Relaxed structures from a DFT study of SiMe3(OH) adsorbed on bare Ir(111)

They can include metastable forms and reference structures, such as a clean host or a free molecule. Learned potentials proposed many of the starting structures, and made any amorphous part.

A slab (C3H10Ir64OSi), relaxed in r2SCAN+rVV10 with the first 32 atoms held:
79
Lattice="10.8437 0 0 -5.4218 9.3909 0 0 0 28" pbc="T T F"
Ir 0 1.565 5
Ir 2.711 1.565 5
Ir 5.422 1.565 5
Ir 8.133 1.565 5
Ir -1.355 3.913 5
Ir 1.355 3.913 5
Ir 4.066 3.913 5
Ir 6.777 3.913 5
Ir -2.711 6.261 5
Ir 0 6.261 5
Ir 2.711 6.261 5
Ir 5.422 6.261 5
Ir -4.066 8.608 5
Ir -1.355 8.608 5
Ir 1.355 8.608 5
Ir 4.066 8.608 5
Ir 1.355 0.783 7.213
Ir 4.066 0.783 7.213
Ir 6.777 0.783 7.213
Ir 9.488 0.783 7.213
Ir 0 3.13 7.213
Ir 2.711 3.13 7.213
Ir 5.422 3.13 7.213
Ir 8.133 3.13 7.213
Ir -1.355 5.478 7.213
Ir 1.355 5.478 7.213
Ir 4.066 5.478 7.213
Ir 6.777 5.478 7.213
Ir -2.711 7.826 7.213
Ir 0 7.826 7.213
Ir 2.711 7.826 7.213
Ir 5.422 7.826 7.213
Ir -1.35 2.342 9.391
Ir 1.362 2.344 9.387
Ir 4.073 2.344 9.389
Ir 6.78 2.345 9.385
Ir -2.705 4.693 9.39
Ir 0.005 4.692 9.392
Ir 2.717 4.692 9.387
Ir 5.427 4.692 9.389
Ir -4.063 7.041 9.393
Ir -1.35 7.039 9.391
Ir 1.363 7.042 9.392
Ir 4.07 7.051 9.415
Ir -2.706 9.388 9.389
Ir 0.006 9.388 9.388
Ir 2.72 9.387 9.41
Ir 5.418 9.384 9.416
Ir 0.01 1.58 11.559
Ir 2.716 1.565 11.563
Ir 5.426 1.563 11.563
Ir 8.131 1.584 11.562
Ir -1.35 3.91 11.566
Ir 1.362 3.909 11.565
Ir 4.069 3.908 11.562
Ir 6.783 3.907 11.562
Ir 2.703 6.245 11.558
Ir 5.438 6.24 11.562
Ir -2.702 6.255 11.566
Ir 0.005 6.257 11.565
Ir -4.039 8.604 11.562
Ir -1.348 8.606 11.562
Ir 1.341 8.601 11.561
Ir 4.08 8.599 11.62
O 3.942 8.711 13.828
H 8.862 0.135 13.966
H -3.705 8.387 14.229
H 5.403 5.905 14.252
H 1.181 0.505 14.973
H 3.788 5.922 14.964
C 4.807 6.296 15.085
C -4.26 8.808 15.076
Si 4.853 8.145 15.156
H 5.223 5.874 16.004
H -3.711 8.542 15.985
H 9.343 0.525 16.621
C 3.939 8.823 16.629
H 2.908 8.465 16.657
H 4.425 8.513 17.558

A slab (C3H10Ir64OSi), relaxed in r2SCAN+rVV10 with the first 32 atoms held:
79
Lattice="10.8437 0 0 -5.4218 9.3909 0 0 0 28" pbc="T T F"
Ir 0 1.565 5
Ir 2.711 1.565 5
Ir 5.422 1.565 5
Ir 8.133 1.565 5
Ir -1.355 3.913 5
Ir 1.355 3.913 5
Ir 4.066 3.913 5
Ir 6.777 3.913 5
Ir -2.711 6.261 5
Ir 0 6.261 5
Ir 2.711 6.261 5
Ir 5.422 6.261 5
Ir -4.066 8.608 5
Ir -1.355 8.608 5
Ir 1.355 8.608 5
Ir 4.066 8.608 5
Ir 1.355 0.783 7.213
Ir 4.066 0.783 7.213
Ir 6.777 0.783 7.213
Ir 9.488 0.783 7.213
Ir 0 3.13 7.213
Ir 2.711 3.13 7.213
Ir 5.422 3.13 7.213
Ir 8.133 3.13 7.213
Ir -1.355 5.478 7.213
Ir 1.355 5.478 7.213
Ir 4.066 5.478 7.213
Ir 6.777 5.478 7.213
Ir -2.711 7.826 7.213
Ir 0 7.826 7.213
Ir 2.711 7.826 7.213
Ir 5.422 7.826 7.213
Ir -1.35 2.344 9.391
Ir 1.363 2.347 9.392
Ir 6.78 2.346 9.393
Ir 4.07 2.355 9.415
Ir -2.706 4.693 9.388
Ir 0.005 4.693 9.387
Ir 2.72 4.691 9.409
Ir 5.418 4.688 9.416
Ir -4.06 7.039 9.387
Ir -1.349 7.039 9.389
Ir 1.359 7.041 9.385
Ir 4.071 7.038 9.391
Ir -5.417 9.387 9.392
Ir -2.705 9.387 9.387
Ir 0.005 9.388 9.389
Ir 2.717 9.388 9.391
Ir 2.703 1.549 11.558
Ir 5.438 1.545 11.562
Ir 0.005 1.562 11.565
Ir 8.142 1.56 11.566
Ir -1.348 3.911 11.562
Ir 1.341 3.906 11.56
Ir 4.081 3.904 11.619
Ir 6.804 3.909 11.561
Ir -2.706 6.261 11.562
Ir 0.004 6.259 11.563
Ir 2.709 6.279 11.562
Ir 5.431 6.276 11.558
Ir -4.06 8.605 11.565
Ir -1.353 8.604 11.563
Ir 1.361 8.603 11.562
Ir 4.072 8.606 11.566
O 3.921 3.994 13.825
H 3.322 4.74 13.965
H 5.655 1.361 14.237
H 7.136 4.001 14.256
H 4.059 1.196 14.975
H 6.425 5.451 14.964
C 5.032 1.68 15.081
C 6.526 4.37 15.088
Si 4.878 3.523 15.158
H 5.508 1.303 15.992
H 7.087 4.183 16.009
H 2.899 3.625 16.645
C 3.885 4.093 16.626
H 3.749 5.177 16.622
H 4.395 3.834 17.557

A slab (C3H10Ir64OSi), relaxed in r2SCAN+rVV10 with the first 32 atoms held:
79
Lattice="10.8437 0 0 -5.4218 9.3909 0 0 0 28" pbc="T T F"
Ir 0 1.565 5
Ir 2.711 1.565 5
Ir 5.422 1.565 5
Ir 8.133 1.565 5
Ir -1.355 3.913 5
Ir 1.355 3.913 5
Ir 4.066 3.913 5
Ir 6.777 3.913 5
Ir -2.711 6.261 5
Ir 0 6.261 5
Ir 2.711 6.261 5
Ir 5.422 6.261 5
Ir -4.066 8.608 5
Ir -1.355 8.608 5
Ir 1.355 8.608 5
Ir 4.066 8.608 5
Ir 1.355 0.783 7.213
Ir 4.066 0.783 7.213
Ir 6.777 0.783 7.213
Ir 9.488 0.783 7.213
Ir 0 3.13 7.213
Ir 2.711 3.13 7.213
Ir 5.422 3.13 7.213
Ir 8.133 3.13 7.213
Ir -1.355 5.478 7.213
Ir 1.355 5.478 7.213
Ir 4.066 5.478 7.213
Ir 6.777 5.478 7.213
Ir -2.711 7.826 7.213
Ir 0 7.826 7.213
Ir 2.711 7.826 7.213
Ir 5.422 7.826 7.213
Ir -1.35 2.342 9.384
Ir 1.362 2.345 9.391
Ir 4.072 2.345 9.392
Ir 6.784 2.343 9.386
Ir -2.705 4.696 9.41
Ir 0.002 4.693 9.391
Ir 2.716 4.691 9.392
Ir 5.43 4.692 9.391
Ir -4.053 7.034 9.414
Ir -1.359 7.035 9.416
Ir 1.36 7.04 9.388
Ir 4.073 7.04 9.389
Ir -5.416 9.387 9.39
Ir -2.705 9.385 9.392
Ir 0.006 9.387 9.387
Ir 2.717 9.388 9.389
Ir 0.002 1.565 11.562
Ir 2.716 1.567 11.565
Ir 5.429 1.564 11.563
Ir 8.138 1.562 11.564
Ir -1.337 3.893 11.561
Ir 1.36 3.91 11.567
Ir 4.071 3.909 11.565
Ir 6.77 3.897 11.558
Ir -2.706 6.264 11.618
Ir 0.026 6.255 11.56
Ir 2.715 6.259 11.564
Ir 5.406 6.253 11.56
Ir -4.069 8.625 11.563
Ir -1.344 8.623 11.56
Ir 1.362 8.606 11.562
Ir 4.069 8.606 11.562
O -2.711 6.083 13.825
H -2.342 5.201 13.967
H -4.223 8.857 14.247
H -1.197 8.913 14.252
H 5.726 7.513 14.962
H -0.251 7.611 14.974
C -4.236 8.146 15.082
C -1.16 8.207 15.09
Si -2.68 7.147 15.159
H -4.355 8.731 15.999
H -1.067 8.798 16.006
H -1.753 5.37 16.62
H 7.321 5.354 16.645
C -2.644 6.003 16.626
H -2.631 6.573 17.558

A slab (C3H10Ir64OSi), relaxed in r2SCAN+rVV10 with the first 32 atoms held:
79
Lattice="10.8437 0 0 -5.4218 9.3909 0 0 0 28" pbc="T T F"
Ir 0 1.565 5
Ir 2.711 1.565 5
Ir 5.422 1.565 5
Ir 8.133 1.565 5
Ir -1.355 3.913 5
Ir 1.355 3.913 5
Ir 4.066 3.913 5
Ir 6.777 3.913 5
Ir -2.711 6.261 5
Ir 0 6.261 5
Ir 2.711 6.261 5
Ir 5.422 6.261 5
Ir -4.066 8.608 5
Ir -1.355 8.608 5
Ir 1.355 8.608 5
Ir 4.066 8.608 5
Ir 1.355 0.783 7.213
Ir 4.066 0.783 7.213
Ir 6.777 0.783 7.213
Ir 9.488 0.783 7.213
Ir 0 3.13 7.213
Ir 2.711 3.13 7.213
Ir 5.422 3.13 7.213
Ir 8.133 3.13 7.213
Ir -1.355 5.478 7.213
Ir 1.355 5.478 7.213
Ir 4.066 5.478 7.213
Ir 6.777 5.478 7.213
Ir -2.711 7.826 7.213
Ir 0 7.826 7.213
Ir 2.711 7.826 7.213
Ir 5.422 7.826 7.213
Ir 2.715 0.007 9.415
Ir -1.35 2.345 9.388
Ir 1.365 2.344 9.409
Ir 4.062 2.341 9.416
Ir 6.783 2.345 9.389
Ir -2.704 4.691 9.389
Ir 0.003 4.693 9.385
Ir 2.716 4.69 9.391
Ir 5.428 4.691 9.387
Ir -4.06 7.04 9.387
Ir -1.35 7.04 9.389
Ir 1.361 7.041 9.391
Ir 4.072 7.04 9.392
Ir -5.414 9.39 9.392
Ir 0.003 9.389 9.393
Ir 2.716 9.387 9.391
Ir -0.015 1.558 11.561
Ir 2.725 1.556 11.62
Ir 5.449 1.561 11.562
Ir 8.14 1.563 11.562
Ir -1.351 3.911 11.563
Ir 1.354 3.931 11.562
Ir 4.076 3.928 11.559
Ir 6.782 3.913 11.562
Ir -2.708 6.256 11.563
Ir 0.006 6.255 11.562
Ir 2.716 6.258 11.566
Ir 5.428 6.257 11.565
Ir -4.074 8.592 11.558
Ir -1.339 8.588 11.562
Ir 1.364 8.604 11.566
Ir 4.071 8.604 11.565
O 2.572 1.647 13.826
H 1.985 2.401 13.969
H -1.17 8.364 14.237
H 5.785 1.58 14.251
H 5.11 3.044 14.969
H -2.775 8.235 14.962
C 5.186 1.96 15.087
C -1.792 8.697 15.077
Si 3.518 1.152 15.157
H 5.746 1.754 16.005
H -1.332 8.307 15.99
H 1.544 1.294 16.648
C 2.541 1.74 16.628
H 2.427 2.828 16.625
H 3.047 1.47 17.558

A slab (C3H10Ir64OSi), relaxed in rev-vdW-DF2 with the first 32 atoms held:
79
Lattice="10.9141 0 0 -5.4571 9.4519 0 0 0 28.182" pbc="T T F"
Ir 0 1.575 5.033
Ir 2.729 1.575 5.033
Ir 5.457 1.575 5.033
Ir 8.186 1.575 5.033
Ir -1.364 3.938 5.033
Ir 1.364 3.938 5.033
Ir 4.092 3.938 5.033
Ir 6.821 3.938 5.033
Ir -2.729 6.302 5.033
Ir 0 6.302 5.033
Ir 2.729 6.302 5.033
Ir 5.457 6.302 5.033
Ir -4.092 8.664 5.033
Ir -1.364 8.664 5.033
Ir 1.364 8.664 5.033
Ir 4.092 8.664 5.033
Ir 1.364 0.788 7.26
Ir 4.092 0.788 7.26
Ir 6.821 0.788 7.26
Ir 9.55 0.788 7.26
Ir 0 3.15 7.26
Ir 2.729 3.15 7.26
Ir 5.457 3.15 7.26
Ir 8.186 3.15 7.26
Ir -1.364 5.514 7.26
Ir 1.364 5.514 7.26
Ir 4.092 5.514 7.26
Ir 6.821 5.514 7.26
Ir -2.729 7.877 7.26
Ir 0 7.877 7.26
Ir 2.729 7.877 7.26
Ir 5.457 7.877 7.26
Ir -1.36 2.361 9.449
Ir 6.826 2.361 9.449
Ir -2.723 4.723 9.45
Ir 0.002 4.724 9.446
Ir 5.462 4.723 9.448
Ir -4.087 7.086 9.448
Ir -1.36 7.087 9.45
Ir 0.006 -0.001 9.453
Ir 2.731 0.009 9.475
Ir 1.373 2.36 9.469
Ir 4.088 2.356 9.476
Ir 2.733 4.721 9.452
Ir 1.37 7.087 9.452
Ir 4.097 7.086 9.453
Ir 2.733 9.449 9.452
Ir 0.003 9.451 9.453
Ir -0.016 1.569 11.636
Ir 5.483 1.571 11.636
Ir 8.192 1.574 11.638
Ir -1.361 3.937 11.639
Ir 6.825 3.939 11.638
Ir 1.361 3.957 11.638
Ir 4.101 3.954 11.633
Ir -2.727 6.298 11.638
Ir 0.004 6.297 11.638
Ir 2.733 6.3 11.641
Ir 5.462 6.299 11.64
Ir -4.101 8.649 11.633
Ir -1.349 8.645 11.637
Ir 1.371 8.661 11.641
Ir 4.096 8.661 11.64
Ir 2.743 1.566 11.693
O 2.564 1.689 13.924
H 2.009 2.487 14.029
H 5.763 1.657 14.386
H -1.272 8.466 14.375
C 5.17 2.019 15.244
H 5.098 3.114 15.157
H -2.861 8.35 15.166
C -1.864 8.81 15.24
Si 3.49 1.215 15.297
H -1.369 8.429 16.148
H 5.736 1.783 16.16
C 2.479 1.835 16.745
H 2.371 2.93 16.722
H 1.473 1.389 16.75
H 2.97 1.573 17.695

A slab (C3H10Ir64OSi), relaxed in vdW-DF2 with the first 32 atoms held:
79
Lattice="11.2731 0 0 -5.6365 9.7628 0 0 0 29.1088" pbc="T T F"
Ir 0 1.627 5.198
Ir 2.818 1.627 5.198
Ir 5.637 1.627 5.198
Ir 8.455 1.627 5.198
Ir -1.409 4.068 5.198
Ir 1.409 4.068 5.198
Ir 4.227 4.068 5.198
Ir 7.045 4.068 5.198
Ir -2.818 6.509 5.198
Ir 0 6.509 5.198
Ir 2.818 6.509 5.198
Ir 5.637 6.509 5.198
Ir -4.227 8.949 5.198
Ir -1.409 8.949 5.198
Ir 1.409 8.949 5.198
Ir 4.227 8.949 5.198
Ir 1.409 0.814 7.499
Ir 4.227 0.814 7.499
Ir 7.045 0.814 7.499
Ir 9.864 0.814 7.499
Ir 0 3.254 7.499
Ir 2.818 3.254 7.499
Ir 5.637 3.254 7.499
Ir 8.455 3.254 7.499
Ir -1.409 5.695 7.499
Ir 1.409 5.695 7.499
Ir 4.227 5.695 7.499
Ir 7.045 5.695 7.499
Ir -2.818 8.136 7.499
Ir 0 8.136 7.499
Ir 2.818 8.136 7.499
Ir 5.637 8.136 7.499
Ir 0.003 0.001 9.758
Ir 2.818 0.011 9.784
Ir 5.636 0.001 9.758
Ir -1.408 2.441 9.755
Ir 1.414 2.439 9.777
Ir 4.218 2.435 9.784
Ir 7.047 2.44 9.754
Ir -2.816 4.88 9.756
Ir -0.001 4.881 9.752
Ir 2.819 4.878 9.758
Ir 5.639 4.88 9.753
Ir -4.225 7.321 9.754
Ir -1.408 7.321 9.755
Ir 1.412 7.322 9.758
Ir 4.228 7.321 9.759
Ir 2.819 9.761 9.758
Ir -0.021 1.622 12.017
Ir 5.664 1.625 12.016
Ir 8.459 1.627 12.02
Ir -1.407 4.068 12.021
Ir 1.403 4.09 12.019
Ir 4.236 4.087 12.015
Ir 7.047 4.069 12.02
Ir -2.818 6.507 12.02
Ir 0.002 6.505 12.02
Ir 2.821 6.508 12.023
Ir 5.64 6.507 12.022
Ir -4.239 8.933 12.014
Ir -1.394 8.928 12.016
Ir 1.414 8.947 12.024
Ir 4.229 8.947 12.022
Ir 2.832 1.617 12.075
O 2.639 1.757 14.471
H 2.101 2.561 14.562
H 5.815 1.687 15.008
H -1.446 8.807 14.955
H -3.037 8.709 15.718
H 5.177 3.128 15.805
C -2.041 9.151 15.807
Si 3.515 1.261 15.877
C 5.227 2.036 15.863
H -1.572 8.758 16.715
H 5.775 1.771 16.773
H 1.494 1.445 17.337
C 2.498 1.876 17.341
H 2.4 2.966 17.333
H 2.978 1.599 18.284
